Relaxed crystal structures

TiSbTe2 (P-3m1), relaxed in r2SCAN+D4:
{"group": "P-3m1", "cell": {"a": 3.887, "c": 17.911}, "sites": [["Sb", "2d", "1/3", "2/3", 0.0475], ["Te", "2d", "2/3", "1/3", 0.2256], ["Ti", "2c", 0, 0, 0.3181], ["Te", "2d", "1/3", "2/3", 0.4101]]}

CuTiSbTe2 (P-3m1), relaxed in r2SCAN+D4:
{"group": "P-3m1", "cell": {"a": 3.732, "c": 20.748}, "sites": [["Cu", "2d", "2/3", "1/3", 0.03], ["Sb", "2d", "1/3", "2/3", 0.1008], ["Te", "2d", "2/3", "1/3", 0.2544], ["Ti", "2c", 0, 0, 0.3375], ["Te", "2d", "1/3", "2/3", 0.4202]]}

Cu2Sb (P4/nmm), relaxed in r2SCAN+D4:
{"group": "P4/nmm", "origin": 1, "cell": {"a": 3.975, "c": 6.036}, "sites": [["Cu", "2a", 0, 0, 0], ["Cu", "2c", 0, 0.5, 0.2661], ["Sb", "2c", 0, 0.5, 0.7008]]}

CuTiSbTe2 (P-3m1), relaxed in r2SCAN:
{"group": "P-3m1", "cell": {"a": 3.749, "c": 21.201}, "sites": [["Cu", "2d", "2/3", "1/3", 0.0293], ["Sb", "2d", "1/3", "2/3", 0.0988], ["Te", "2d", "2/3", "1/3", 0.2556], ["Ti", "2c", 0, 0, 0.3369], ["Te", "2d", "1/3", "2/3", 0.4178]]}

CuTiSbTe2 (P-3m1), relaxed in r2SCAN+D4:
{"group": "P-3m1", "cell": {"a": 3.787, "c": 20.147}, "sites": [["Cu", "2d", "2/3", "1/3", 0.0317], ["Sb", "2d", "1/3", "2/3", 0.0995], ["Te", "2c", 0, 0, 0.2453], ["Ti", "2d", "2/3", "1/3", 0.3298], ["Te", "2d", "1/3", "2/3", 0.4136]]}

MoSbTe2 (P-3m1), relaxed in r2SCAN+D4:
{"group": "P-3m1", "cell": {"a": 3.639, "c": 19.248}, "sites": [["Sb", "2d", "1/3", "2/3", 0.0488], ["Te", "2d", "2/3", "1/3", 0.226], ["Mo", "2d", "1/3", "2/3", 0.3173], ["Te", "2d", "2/3", "1/3", 0.4087]]}

Mo3SbTe5 (P-3m1), relaxed in r2SCAN+D4:
{"group": "P-3m1", "cell": {"a": 7.207, "c": 10.385}, "sites": [["Te", "1a", 0, 0, 0], ["Te", "3e", 0.5, 0, 0], ["Mo", "6i", 0.1965, 0.393, 0.1799], ["Sb", "2d", "1/3", "2/3", 0.3794], ["Te", "6i", 0.8325, 0.665, 0.3231]]}

MoTe2 (P-3m1), no spin, relaxed in r2SCAN+D4:
{"group": "P-3m1", "cell": {"a": 7.265, "c": 10.411}, "sites": [["Te", "1a", 0, 0, 0], ["Te", "3e", 0.5, 0, 0], ["Mo", "6i", 0.1943, 0.3886, 0.1768], ["Te", "2d", "1/3", "2/3", 0.3677], ["Te", "6i", 0.8329, 0.6658, 0.3188]]}

Ti2MoSbTe6 (P-3m1), relaxed in r2SCAN+D4:
{"group": "P-3m1", "cell": {"a": 3.726, "c": 46.329}, "sites": [["Sb", "2d", "1/3", "2/3", 0.0192], ["Te", "2d", "2/3", "1/3", 0.0936], ["Mo", "2d", "1/3", "2/3", 0.1309], ["Te", "2d", "2/3", "1/3", 0.1683], ["Te", "2d", "1/3", "2/3", 0.2417], ["Ti", "2c", 0, 0, 0.279], ["Te", "2d", "2/3", "1/3", 0.3162], ["Te", "2d", "1/3", "2/3", 0.3892], ["Ti", "2c", 0, 0, 0.4264], ["Te", "2d", "2/3", "1/3", 0.4637]]}

Ti2MoSbTe6 (P-3m1), relaxed in LDA:
{"group": "P-3m1", "cell": {"a": 3.618, "c": 43.738}, "sites": [["Sb", "2d", "1/3", "2/3", 0.0217], ["Te", "2d", "2/3", "1/3", 0.0914], ["Mo", "2d", "1/3", "2/3", 0.1312], ["Te", "2d", "2/3", "1/3", 0.1711], ["Te", "2d", "1/3", "2/3", 0.241], ["Ti", "2c", 0, 0, 0.2806], ["Te", "2d", "2/3", "1/3", 0.3201], ["Te", "2d", "1/3", "2/3", 0.3874], ["Ti", "2c", 0, 0, 0.4269], ["Te", "2d", "2/3", "1/3", 0.4664]]}
